Relaxed point defects in Bi2WO6 (Pca21)

Each is one defect in a periodic cell, named by the atoms that it adds and removes. Nearby atoms may have rearranged, and its site needn't be the most stable one. Unless it was free, the lattice is the bulk crystal's, which may come from another functional.

One interstitial Bi atom (Bi33O96W16, charge +5), loosely relaxed in r2SCAN:
145
Lattice="0 0 -10.9997 10.9602 0 -5.4998 0 -16.569 0" pbc="T T T"
W 10.912 -4.167 -16.415
O 10.586 -2.402 -15.841
O 9.863 -12.7 -15.051
O 9.601 -8.195 -15.035
O 9.59 -16.562 -14.832
O 9.679 -4.541 -14.645
Bi 8.335 -9.489 -13.783
Bi 8.136 -15.25 -13.726
W 8.226 -4.2 -13.65
W 5.456 -12.428 -13.626
O 8.602 -2.296 -13.371
O 5.004 -10.664 -13.33
O 10.585 -10.596 -13.344
O 7.763 -5.925 -13.25
O 5.866 -14.211 -13.1
O 4.139 -16.511 -12.282
O 9.295 -12.592 -12.32
O 6.772 -8.268 -12.289
O 4.031 -8.247 -12.303
O 9.537 -8.206 -12.286
O 9.699 -16.561 -12.192
O 3.853 -12.752 -12.238
O 6.69 -3.738 -12.176
O 6.937 -0.048 -12.234
O 3.997 -4.412 -11.952
O 9.436 -4.358 -11.906
O 6.61 -12.017 -11.817
Bi 8.386 -1.442 -11.3
Bi 5.628 -15.327 -11.074
Bi 10.847 -9.469 -11.057
Bi 2.587 -6.985 -11.085
Bi 2.808 -1.253 -11.089
Bi 0.127 -15.273 -11.026
W 8.164 -12.277 -10.992
Bi 5.337 -9.512 -11.05
Bi 8.064 -7.005 -11.03
W 2.688 -12.41 -10.914
W 10.948 -4.171 -10.931
W 5.443 -4.114 -10.922
O 0.359 -5.952 -10.594
O 2.29 -14.2 -10.506
O 7.866 -14.119 -10.502
O 3.182 -10.671 -10.509
O 8.555 -10.556 -10.545
O 5.857 -5.876 -10.547
O 4.997 -2.321 -10.513
O 10.711 -2.338 -10.503
O 1.391 -8.284 -9.554
O 4.124 -8.24 -9.553
O 1.316 -16.551 -9.513
O 4.008 -16.566 -9.534
O 4.362 -12.828 -9.484
O 6.859 -8.276 -9.53
O 9.618 -8.238 -9.531
O 1.564 -3.939 -9.498
O 6.798 -0.289 -9.482
O 9.769 -12.676 -9.434
O 7.028 -3.775 -9.439
O 9.748 -0.092 -9.33
O 9.692 -4.452 -9.178
O 1.561 -12.119 -9.113
O 4.257 -4.374 -9.135
O 7.105 -12.19 -8.926
Bi 2.649 -15.262 -8.326
Bi 8.176 -13.955 -8.313
Bi 2.807 -9.505 -8.332
Bi 8.299 -9.488 -8.274
Bi 0.103 -6.98 -8.324
Bi 5.53 -7.013 -8.303
Bi 5.056 -1.48 -8.349
W 0.027 -12.366 -8.202
W 2.739 -4.184 -8.181
W 8.217 -4.213 -8.175
Bi 0.065 -1.252 -8.193
W 5.347 -12.412 -8.066
O 5.137 -10.628 -7.968
Bi 8.214 -0.398 -8.011
O 7.806 -5.955 -7.886
O 10.573 -10.571 -7.788
O 2.401 -5.965 -7.818
O 8.711 -2.35 -7.752
O 2.967 -2.294 -7.818
O 6.037 -14.204 -7.668
O 0.317 -14.147 -7.642
O 1.46 -16.505 -6.773
O 4.15 -16.514 -6.792
O 3.929 -12.747 -6.764
O 9.189 -12.599 -6.774
O 1.314 -8.272 -6.803
O 4.05 -8.271 -6.793
O 6.78 -8.252 -6.783
O 9.506 -8.217 -6.778
O 1.179 -3.908 -6.743
O 6.691 -3.83 -6.71
O 6.801 -0.378 -6.525
O 1.28 -12.047 -6.39
O 9.429 -4.423 -6.417
O 3.983 -4.348 -6.436
O 9.545 -0.133 -6.45
O 6.59 -12.063 -6.238
Bi 0.159 -15.231 -5.579
Bi 10.81 -9.49 -5.551
Bi 2.621 -6.996 -5.578
Bi 2.905 -1.241 -5.565
Bi 5.637 -15.356 -5.522
Bi 5.381 -9.469 -5.499
Bi 8.081 -6.986 -5.536
W 2.709 -12.401 -5.394
W 5.458 -4.119 -5.429
W 8.078 -12.346 -5.286
O 0.385 -5.94 -5.069
O 5.829 -5.902 -5.054
O 2.339 -14.186 -4.989
O 3.21 -10.675 -4.997
O 8.575 -10.593 -4.96
O 7.855 -14.18 -4.928
O 5.125 -2.328 -4.944
Bi 8.407 -1.446 -4.948
O 1.41 -8.276 -4.064
O 1.451 -0.043 -4.062
O 4.118 -16.503 -4.023
O 4.374 -12.829 -3.994
O 6.872 -8.258 -4.038
O 4.153 -8.249 -4.039
O 7.039 -3.862 -3.951
O 1.527 -3.849 -3.951
O 6.852 -0.014 -3.914
O 4.213 -4.417 -3.667
O 1.529 -12.086 -3.65
O 7.011 -12.122 -3.524
Bi 0.308 -1.501 -2.944
Bi 2.678 -15.279 -2.788
Bi 2.839 -9.519 -2.801
Bi 0.105 -6.998 -2.82
Bi 5.553 -6.984 -2.794
Bi 5.312 -1.301 -2.793
W 2.759 -4.153 -2.664
W 0.088 -12.318 -2.618
O 2.335 -5.919 -2.295
O 3.021 -2.29 -2.292
O 0.264 -14.111 -2.152
O 1.388 -16.53 -1.308
O 1.293 -8.281 -1.296
O 1.15 -3.809 -1.206
O 1.21 -12.031 -0.888

One interstitial Bi atom (Bi33O96W16, charge +3), loosely relaxed in r2SCAN:
145
Lattice="0 0 -10.9997 10.9602 0 -5.4998 0 -16.569 0" pbc="T T T"
O 10.529 -2.367 -16.025
O 9.478 -0.078 -15.059
O 9.663 -8.232 -15.013
O 9.757 -12.615 -14.93
O 9.522 -4.46 -14.875
Bi 10.764 -1.445 -13.904
Bi 8.283 -15.328 -13.793
Bi 8.359 -9.521 -13.791
Bi 5.595 -7.036 -13.78
W 5.499 -12.297 -13.657
W 8.219 -4.222 -13.661
W 10.95 -12.329 -13.631
O 5.967 -14.181 -13.382
O 10.67 -10.553 -13.366
O 5 -10.584 -13.261
O 7.863 -6.001 -13.31
O 8.624 -2.397 -13.214
O 4.196 -16.564 -12.324
O 7 -16.556 -12.284
O 6.799 -8.321 -12.255
O 9.566 -8.244 -12.255
O 9.655 -0.09 -12.274
O 9.442 -12.615 -12.191
O 4.038 -8.272 -12.249
O 4.224 -4.51 -12.159
O 9.727 -4.524 -12.153
O 4.065 -12.793 -12.109
O 6.942 -3.958 -11.974
O 6.756 -12.031 -11.931
Bi 5.679 -15.135 -11.483
Bi 2.846 -1.311 -11.152
Bi 8.362 -1.41 -11.142
Bi 5.348 -9.525 -11.008
Bi 10.874 -9.49 -10.995
Bi 8.113 -7.051 -11.036
Bi 2.636 -6.992 -11.042
W 2.767 -12.476 -10.879
W 8.211 -12.331 -10.904
W 5.508 -4.278 -10.937
W 0.032 -4.145 -10.923
O 5.147 -2.432 -10.568
O 10.462 -2.376 -10.558
O 2.45 -14.275 -10.459
O 7.791 -14.103 -10.476
O 8.677 -10.554 -10.543
O 5.836 -6.039 -10.526
O 0.44 -5.906 -10.494
O 3.151 -10.721 -10.428
O 1.159 -0.065 -9.593
O 1.438 -8.26 -9.514
O 4.157 -8.26 -9.498
O 6.918 -8.322 -9.502
O 9.667 -8.234 -9.522
O 9.478 -0.067 -9.547
O 9.763 -12.689 -9.442
O 4.032 -4.478 -9.372
O 9.49 -4.499 -9.391
O 3.922 -0.419 -9.428
O 4.482 -12.732 -9.313
O 6.557 -16.361 -9.231
O 6.782 -3.927 -9.227
O 1.37 -3.764 -9.237
O 1.493 -12.292 -9.122
O 7.058 -11.878 -9.139
Bi 4.809 -15.208 -8.532
Bi 5.353 -1.751 -8.49
Bi 10.817 -1.391 -8.362
Bi 1.929 -15.176 -8.26
Bi 2.828 -9.497 -8.256
Bi 8.383 -9.544 -8.297
Bi 5.609 -7.051 -8.257
Bi 0.109 -6.992 -8.287
Bi 8.23 -15.281 -8.22
W 8.223 -4.199 -8.154
W 5.655 -12.158 -8.06
W 2.739 -4.186 -8.145
O 0.06 -14.315 -7.79
O 10.639 -10.63 -7.771
O 5.089 -10.446 -7.796
O 2.335 -5.939 -7.765
O 8.596 -2.389 -7.805
O 7.865 -5.981 -7.73
O 3.3 -2.419 -7.702
O 6.256 -13.911 -7.479
O 4.401 -16.474 -6.757
O 1.325 -8.25 -6.759
O 4.053 -8.214 -6.752
O 9.571 -8.248 -6.759
O 9.696 -0.078 -6.828
O 4.028 -12.675 -6.668
O 9.408 -12.683 -6.673
O 6.806 -8.315 -6.743
O 9.727 -4.477 -6.654
O 1.347 -0.059 -6.736
O 7.097 -16.345 -6.593
O 4.236 -4.555 -6.62
O 1.273 -12.227 -6.472
O 6.903 -3.875 -6.477
O 1.433 -3.793 -6.495
O 6.794 -11.763 -6.349
Bi 2.979 -1.217 -5.651
Bi 8.283 -1.295 -5.594
Bi 5.346 -9.512 -5.504
Bi 10.866 -9.517 -5.525
Bi 2.632 -6.979 -5.522
Bi 8.111 -7.021 -5.542
Bi 0.002 -15.418 -5.433
W 2.742 -12.437 -5.428
W 8.238 -12.3 -5.369
W 0.026 -4.163 -5.424
W 5.501 -4.198 -5.393
Bi 5.738 -15.233 -5.272
O 3.072 -10.639 -5.051
O 2.404 -14.231 -5.003
O 8.735 -10.547 -4.977
O 5.898 -5.967 -4.961
O 0.434 -5.917 -4.99
O 5.08 -2.39 -5.008
O 7.826 -14.057 -4.886
O 1.406 -8.264 -4.018
O 6.893 -8.327 -4.003
O 4.129 -8.248 -3.992
O 1.281 -0.059 -4.029
O 4.083 -0.002 -4.024
O 4.292 -12.671 -3.921
O 3.995 -4.502 -3.892
O 6.822 -0.021 -3.947
O 1.32 -3.759 -3.757
O 1.489 -12.158 -3.685
O 6.944 -11.918 -3.651
O 6.823 -3.847 -3.726
Bi 2.591 -15.307 -2.866
Bi 2.806 -9.525 -2.783
Bi 0.116 -6.974 -2.766
Bi 5.347 -1.359 -2.845
W 0.033 -12.409 -2.674
W 2.717 -4.146 -2.681
O 0.334 -14.242 -2.272
O 2.306 -5.911 -2.261
O 3.213 -2.365 -2.308
O 1.329 -8.256 -1.275
O 1.446 -0.019 -1.323
O 1.438 -3.774 -0.995
O 1.358 -12.18 -0.933
Bi 0.087 -15.335 -0.203

One interstitial Bi atom (Bi33O96W16, charge +4, atomic moments summing to 0.9 μB), loosely relaxed in r2SCAN:
145
Lattice="0 0 -10.9997 10.9602 0 -5.4998 0 -16.569 0" pbc="T T T"
W 10.916 -4.156 -16.429
O 10.634 -2.397 -15.821
O 9.855 -12.675 -15.015
O 9.611 -8.191 -15.025
O 9.569 -0.005 -14.877
O 9.669 -4.54 -14.669
Bi 8.336 -9.486 -13.784
Bi 8.134 -15.281 -13.72
W 8.227 -4.186 -13.663
W 5.467 -12.451 -13.616
O 8.62 -2.317 -13.364
O 5.028 -10.669 -13.312
O 10.586 -10.592 -13.304
O 7.761 -5.919 -13.255
O 5.864 -14.219 -13.108
O 4.159 -16.549 -12.26
O 9.311 -12.61 -12.295
O 6.772 -8.255 -12.285
O 4.033 -8.245 -12.299
O 9.549 -8.19 -12.287
O 9.678 -16.539 -12.236
O 3.868 -12.751 -12.226
O 6.67 -3.745 -12.184
O 6.96 -0.043 -12.249
O 3.996 -4.489 -11.959
O 9.433 -4.384 -11.908
O 6.62 -12.049 -11.816
Bi 8.398 -1.433 -11.261
Bi 5.342 -9.515 -11.06
Bi 10.842 -9.473 -11.057
Bi 2.586 -6.983 -11.092
Bi 2.788 -1.274 -11.093
Bi 5.628 -15.399 -11.014
Bi 0.077 -15.319 -11.032
W 8.171 -12.274 -10.981
Bi 8.073 -6.993 -11.035
W 2.707 -12.414 -10.898
W 10.942 -4.18 -10.933
W 5.432 -4.146 -10.93
O 0.314 -5.955 -10.651
O 8.543 -10.532 -10.584
O 2.307 -14.187 -10.48
O 3.198 -10.665 -10.499
O 5.862 -5.907 -10.546
O 4.921 -2.378 -10.514
O 10.74 -2.343 -10.539
O 7.91 -14.1 -10.425
O 1.391 -8.279 -9.554
O 6.685 -0.424 -9.627
O 1.284 -16.546 -9.503
O 4.363 -12.807 -9.47
O 6.878 -8.268 -9.523
O 4.137 -8.238 -9.549
O 9.622 -8.228 -9.534
O 1.566 -3.997 -9.51
O 6.993 -3.791 -9.462
O 9.719 -0.146 -9.484
O 3.973 -0.02 -9.523
O 9.801 -12.568 -9.426
O 9.682 -4.389 -9.176
O 1.56 -12.098 -9.108
O 4.256 -4.423 -9.127
O 7.085 -12.11 -8.935
Bi 5.036 -1.519 -8.355
Bi 2.618 -15.275 -8.309
Bi 2.82 -9.501 -8.331
Bi 8.312 -9.477 -8.278
Bi 0.102 -6.986 -8.316
Bi 5.547 -7 -8.312
Bi 8.232 -13.826 -8.236
W 0.04 -12.364 -8.179
W 2.734 -4.218 -8.182
W 8.198 -4.142 -8.183
Bi 0.031 -1.266 -8.203
W 5.358 -12.41 -8.056
Bi 8.12 -0.208 -8.069
O 5.093 -10.63 -7.9
O 7.809 -5.894 -7.86
O 8.582 -2.241 -7.878
O 10.646 -10.507 -7.807
O 2.405 -5.999 -7.81
O 2.941 -2.334 -7.816
O 6.061 -14.195 -7.692
O 0.335 -14.141 -7.642
O 1.439 -16.518 -6.75
O 4.127 -16.54 -6.784
O 1.309 -8.272 -6.796
O 4.052 -8.264 -6.784
O 6.793 -8.248 -6.789
O 9.507 -8.215 -6.771
O 1.169 -3.957 -6.754
O 3.948 -12.779 -6.742
O 9.284 -12.461 -6.714
O 6.67 -3.792 -6.707
O 6.76 -0.444 -6.46
O 9.669 -0.243 -6.53
O 1.297 -12.05 -6.379
O 3.978 -4.376 -6.437
O 9.418 -4.297 -6.433
O 6.639 -12.054 -6.256
Bi 2.624 -7.003 -5.57
Bi 5.624 -15.409 -5.511
Bi 0.13 -15.26 -5.546
Bi 5.384 -9.471 -5.51
Bi 10.811 -9.486 -5.548
Bi 8.083 -6.975 -5.54
Bi 2.867 -1.252 -5.547
W 2.727 -12.411 -5.382
W 5.447 -4.123 -5.426
W 8.106 -12.326 -5.26
O 5.853 -5.905 -5.066
Bi 8.418 -1.454 -5.05
O 2.34 -14.186 -4.967
O 7.913 -14.175 -5.007
O 3.236 -10.674 -5.01
O 0.367 -5.946 -5.035
O 8.566 -10.554 -4.911
O 5.078 -2.352 -4.922
O 1.42 -8.278 -4.054
O 4.112 -16.526 -4.01
O 4.374 -12.823 -3.982
O 4.163 -8.248 -4.039
O 6.886 -8.246 -4.035
O 1.539 -3.856 -3.963
O 7.026 -3.849 -3.953
O 1.43 -0.034 -4.033
O 6.857 -0.034 -3.915
O 4.209 -4.468 -3.672
O 1.581 -12.076 -3.63
O 7.024 -12.149 -3.526
Bi 0.184 -1.458 -2.929
Bi 2.679 -15.288 -2.778
Bi 2.854 -9.523 -2.804
Bi 0.115 -6.995 -2.814
Bi 5.57 -6.974 -2.799
Bi 5.331 -1.32 -2.781
W 2.757 -4.165 -2.671
W 0.128 -12.271 -2.604
O 2.309 -5.932 -2.295
O 3.082 -2.334 -2.267
O 0.225 -14.088 -2.178
O 1.409 -16.521 -1.306
O 1.3 -8.287 -1.291
O 1.161 -3.803 -1.214
O 1.234 -12.024 -0.885

One interstitial W atom (Bi32O96W17, charge +6), loosely relaxed in r2SCAN:
145
Lattice="0 0 -10.9997 10.9602 0 -5.4998 0 -16.569 0" pbc="T T T"
O 10.535 -2.335 -15.854
O 9.662 -8.245 -15.044
O 9.492 -16.487 -14.947
O 9.724 -12.831 -14.918
O 9.804 -4.526 -14.555
Bi 8.015 -15.07 -14.077
Bi 8.388 -9.513 -13.78
Bi 5.583 -7.065 -13.798
Bi 10.78 -1.258 -13.841
W 5.479 -12.432 -13.672
W 8.251 -4.253 -13.722
O 10.677 -10.636 -13.463
O 5.094 -10.647 -13.337
O 7.855 -5.969 -13.273
O 8.594 -2.402 -13.263
O 5.769 -14.241 -13.201
O 4.022 -16.51 -12.292
O 4.074 -8.278 -12.314
O 6.823 -8.302 -12.272
O 9.593 -8.247 -12.28
O 4.009 -12.707 -12.151
O 9.471 -12.543 -12.17
O 6.693 -3.817 -12.169
O 9.442 -16.446 -11.953
O 6.773 -12.101 -11.927
O 3.985 -4.473 -11.909
O 6.808 -0.012 -11.95
O 9.344 -4.316 -11.679
Bi 4.906 -14.986 -11.075
Bi 5.38 -9.539 -11.069
Bi 2.646 -7.024 -11.055
Bi 8.319 -2.449 -11.091
Bi 2.769 -1.299 -11.064
Bi 0.149 -15.28 -11.047
Bi 10.929 -9.478 -11.033
Bi 8.136 -7.048 -11.014
W 2.712 -12.4 -10.903
W 8.238 -12.196 -10.907
W 5.41 -4.191 -10.872
W 0.005 -4.13 -10.861
W 8.065 -16.028 -10.761
O 7.975 -14.259 -10.776
O 2.64 -14.356 -10.639
O 8.535 -10.46 -10.649
O 3.121 -10.652 -10.548
O 0.484 -5.883 -10.539
O 5.9 -5.933 -10.507
O 5.151 -2.409 -10.406
O 10.45 -2.34 -10.405
O 4.032 -16.556 -9.533
O 9.698 -12.648 -9.464
O 1.456 -8.29 -9.541
O 4.186 -8.269 -9.548
O 6.929 -8.3 -9.512
O 9.669 -8.283 -9.517
O 7.233 -3.861 -9.507
O 1.604 -3.766 -9.453
O 1.302 -0.046 -9.525
O 9.347 -16.403 -9.354
O 4.328 -12.769 -9.437
O 6.826 -16.311 -9.337
O 1.502 -12.339 -9.244
O 7.032 -12.268 -9.208
O 4.259 -4.499 -9.142
O 9.825 -4.463 -8.989
Bi 2.582 -15.318 -8.275
Bi 2.885 -9.537 -8.311
Bi 0.15 -7.006 -8.308
Bi 5.615 -7.025 -8.31
Bi 5.316 -1.252 -8.299
Bi 10.725 -1.228 -8.306
W 0.019 -12.433 -8.184
W 5.536 -12.41 -8.159
W 10.956 -12.418 -8.184
Bi 8.339 -9.503 -8.234
W 2.791 -4.137 -8.158
W 8.321 -4.181 -8.052
O 5.166 -10.626 -7.888
O 10.613 -10.648 -7.768
O 2.312 -5.884 -7.769
Bi 8.034 -15.125 -7.664
O 0.354 -14.236 -7.673
O 7.831 -5.932 -7.726
O 3.215 -2.344 -7.733
O 5.863 -14.178 -7.569
O 8.589 -2.363 -7.611
O 1.39 -16.56 -6.761
O 4.102 -16.552 -6.774
O 1.372 -8.298 -6.796
O 4.088 -8.276 -6.798
O 6.835 -8.326 -6.776
O 9.559 -8.26 -6.774
O 6.575 -3.832 -6.767
O 9.422 -12.695 -6.67
O 3.981 -12.626 -6.7
O 1.133 -3.745 -6.708
O 9.566 -16.518 -6.637
O 6.83 -0.002 -6.61
O 1.296 -12.107 -6.472
O 6.789 -12.016 -6.429
O 3.919 -4.443 -6.362
O 9.444 -4.457 -6.282
Bi 0.322 -15.106 -5.554
Bi 5.386 -9.557 -5.55
Bi 2.688 -7.031 -5.574
Bi 2.793 -1.302 -5.575
Bi 5.383 -15.294 -5.457
Bi 10.883 -9.537 -5.522
Bi 8.092 -7.018 -5.525
Bi 8.28 -1.319 -5.458
W 2.737 -12.376 -5.438
W 8.209 -12.345 -5.393
W 5.433 -4.168 -5.432
W 0.105 -4.155 -5.319
O 0.358 -5.93 -5.166
O 7.83 -14.278 -5.146
O 2.402 -14.249 -5.094
O 5.852 -5.937 -5.068
O 3.111 -10.61 -5.024
O 8.659 -10.621 -4.995
O 5.122 -2.381 -4.891
O 1.427 -8.285 -4.051
O 4.171 -8.283 -4.052
O 4.274 -12.736 -3.962
O 6.902 -8.327 -4.028
O 7.125 -3.921 -4.049
O 1.537 -3.793 -3.984
O 1.236 -0.026 -4.029
O 3.958 -0.044 -4.025
O 6.701 -16.528 -3.931
O 1.457 -12.188 -3.712
O 6.994 -12.247 -3.664
O 4.198 -4.484 -3.63
Bi 2.51 -15.314 -2.816
Bi 2.87 -9.573 -2.828
Bi 5.28 -1.302 -2.822
Bi 0.112 -7.059 -2.744
W 2.755 -4.146 -2.641
O 0.292 -14.234 -2.253
O 2.276 -5.88 -2.252
O 3.136 -2.355 -2.22
O 1.325 -8.293 -1.28
O 1.342 -0.059 -1.276
O 1.127 -3.732 -1.201
O 1.297 -12.193 -0.958

O in place of one Bi atom (Bi31O97W16, charge +1), loosely relaxed in r2SCAN:
144
Lattice="0 0 -10.9997 10.9602 0 -5.4998 0 -16.569 0" pbc="T T T"
W 10.955 -4.133 -16.431
O 10.576 -2.324 -15.922
O 9.534 -16.556 -14.992
O 9.938 -8.215 -14.973
O 9.78 -12.748 -14.919
O 9.721 -4.507 -14.681
Bi 8.118 -15.295 -13.766
Bi 10.84 -1.313 -13.816
Bi 8.277 -9.545 -13.652
W 8.299 -4.17 -13.659
W 5.51 -12.405 -13.627
O 5.049 -10.623 -13.252
O 5.907 -14.172 -13.177
O 10.489 -10.653 -13.211
O 7.779 -5.917 -13.248
O 8.671 -2.383 -13.207
O 6.797 -8.332 -12.328
O 4.053 -8.166 -12.325
O 6.931 -16.562 -12.234
O 9.661 -16.563 -12.247
O 9.389 -12.774 -12.153
O 3.904 -12.734 -12.168
O 9.459 -8.342 -12.233
O 6.631 -3.799 -12.183
O 4.18 -0.002 -12.238
O 6.735 -12.043 -11.888
O 3.95 -4.509 -11.86
O 9.469 -4.498 -11.884
Bi 2.542 -6.877 -11.21
Bi 10.857 -9.571 -11.105
Bi 5.262 -9.498 -11.081
Bi 8.133 -7.009 -11.1
Bi 0.126 -15.315 -11.007
Bi 5.609 -15.304 -11.015
Bi 2.859 -1.267 -11.009
Bi 8.363 -1.278 -11.045
W 2.7 -12.403 -10.883
W 8.176 -12.423 -10.875
W 10.932 -4.157 -10.898
W 5.446 -4.143 -10.893
O 0.46 -5.894 -10.808
O 8.632 -10.662 -10.474
O 3.142 -10.627 -10.508
O 5.904 -5.919 -10.529
O 10.568 -2.377 -10.462
O 2.301 -14.172 -10.44
O 7.762 -14.19 -10.427
O 5.056 -2.363 -10.449
O 6.833 -8.28 -9.575
O 9.528 -16.563 -9.497
O 1.19 -8.272 -9.45
O 4.034 -8.193 -9.539
O 9.597 -8.235 -9.526
O 1.55 -3.874 -9.461
O 1.314 -0.004 -9.493
O 4.031 -0.002 -9.489
O 6.774 -0.021 -9.486
O 9.773 -12.788 -9.423
O 4.27 -12.745 -9.423
O 7.019 -3.818 -9.43
O 6.915 -12.062 -9.122
O 1.471 -12.049 -9.115
O 4.227 -4.491 -9.126
O 9.691 -4.469 -9.134
O 0.105 -7.878 -8.768
Bi 8.278 -9.532 -8.369
Bi 5.568 -6.948 -8.372
Bi 2.616 -15.301 -8.261
Bi 8.09 -15.326 -8.272
Bi 5.336 -1.302 -8.291
Bi 10.852 -1.264 -8.283
Bi 2.956 -9.522 -8.196
W 0.012 -12.415 -8.123
W 5.469 -12.447 -8.126
W 2.737 -4.191 -8.145
W 8.237 -4.097 -8.141
O 4.931 -10.629 -7.757
O 10.5 -10.64 -7.798
O 8.605 -2.32 -7.754
O 0.418 -14.191 -7.686
O 5.869 -14.204 -7.724
O 2.384 -5.931 -7.705
O 7.779 -5.902 -7.735
O 3.12 -2.38 -7.708
O 4.122 -8.251 -6.822
O 9.506 -8.324 -6.763
O 6.787 -8.226 -6.81
O 9.665 -16.565 -6.743
O 3.934 -12.78 -6.661
O 9.408 -12.751 -6.67
O 1.508 -8.537 -6.685
O 1.178 -3.844 -6.682
O 6.673 -3.772 -6.674
O 1.457 0.001 -6.734
O 4.183 -0.01 -6.744
O 6.923 -0.011 -6.728
O 1.282 -12.057 -6.377
O 6.733 -12.041 -6.405
O 4.025 -4.448 -6.359
O 9.441 -4.39 -6.394
Bi 10.811 -9.755 -5.798
Bi 2.549 -6.992 -5.654
Bi 8.087 -6.906 -5.679
Bi 5.42 -9.525 -5.571
Bi 2.867 -1.298 -5.564
Bi 0.129 -15.306 -5.535
Bi 5.604 -15.329 -5.505
Bi 8.368 -1.277 -5.523
W 2.731 -12.424 -5.371
W 8.188 -12.4 -5.391
W 5.481 -4.12 -5.375
O 5.988 -5.923 -5.05
O 3.231 -10.652 -5.004
O 8.699 -10.627 -5.038
O 0.431 -5.929 -4.968
O 2.339 -14.197 -4.936
O 7.802 -14.168 -4.946
O 5.093 -2.356 -4.917
O 4.261 -8.268 -4.073
O 4.072 -16.567 -3.993
O 1.412 -8.274 -4.001
O 7.084 -8.25 -4.033
O 1.317 -0.011 -3.986
O 6.807 0 -3.984
O 4.307 -12.765 -3.909
O 1.597 -3.816 -3.947
O 7.064 -3.817 -3.922
O 1.477 -12.081 -3.633
O 6.966 -12.039 -3.638
O 4.247 -4.519 -3.62
Bi 2.907 -9.52 -2.883
Bi 5.678 -6.968 -2.876
Bi 2.651 -15.322 -2.782
Bi 0.086 -7.015 -2.833
Bi 5.384 -1.273 -2.767
W 0.022 -12.467 -2.647
W 2.782 -4.116 -2.642
O 0.424 -14.205 -2.2
O 2.286 -5.91 -2.22
O 3.208 -2.367 -2.228
O 1.312 -8.336 -1.257
O 1.17 -3.697 -1.229
O 1.443 -0.006 -1.238
O 1.224 -12.042 -0.887
